Relaxed structures: InP/MgS on In0.3125Ga0.6875As(110)

Each layer is strained to the substrate's lattice, and an alloy is one quasirandom cell.

Bulk InP, strained in its (110) plane (InP), relaxed in r2SCAN+rVV10:
{"group": "Imm2", "cell": {"a": 4.092, "b": 4.212, "c": 5.787}, "sites": [["In", "2a", 0, 0, 0.0027], ["P", "2b", 0, 0.5, 0.2473]]}

Bulk MgS, strained in its (110) plane (MgS), relaxed in r2SCAN+rVV10:
{"group": "Imm2", "cell": {"a": 3.914, "b": 4.092, "c": 5.787}, "sites": [["Mg", "2b", 0, 0.5, 0.2534], ["S", "2a", 0, 0, 0.4966]]}

A superlattice of the two layers (8 In, 8 Mg, 8 P and 8 S atoms), relaxed in r2SCAN:
32
Lattice="4.092 0 0 0 5.787 0 0 0 32.5072" pbc="T T T"
P 2.046 4.337 0.987
In 0 5.783 1.138
In 2.046 3.011 3.142
P 0 1.524 3.155
In 0 0.101 5.261
P 2.046 4.407 5.264
P 0 1.515 7.369
In 2.046 2.992 7.372
In 0 0.099 9.477
P 2.046 4.408 9.48
P 0 1.514 11.585
In 2.046 2.994 11.589
In 0 0.118 13.708
P 2.046 4.417 13.695
In 2.046 2.89 15.711
P 0 1.443 15.862
S 2.046 4.316 17.867
Mg 0 5.717 17.859
S 0 1.402 19.822
Mg 2.046 2.787 19.8
S 2.046 4.293 21.742
Mg 0 5.692 21.764
S 0 1.403 23.709
Mg 2.046 2.804 23.698
S 2.046 4.297 25.648
Mg 0 5.697 25.659
S 0 1.4 27.614
Mg 2.046 2.799 27.593
S 2.046 4.295 29.535
Mg 0 5.68 29.557
S 0 1.422 31.49
Mg 2.046 2.823 31.497
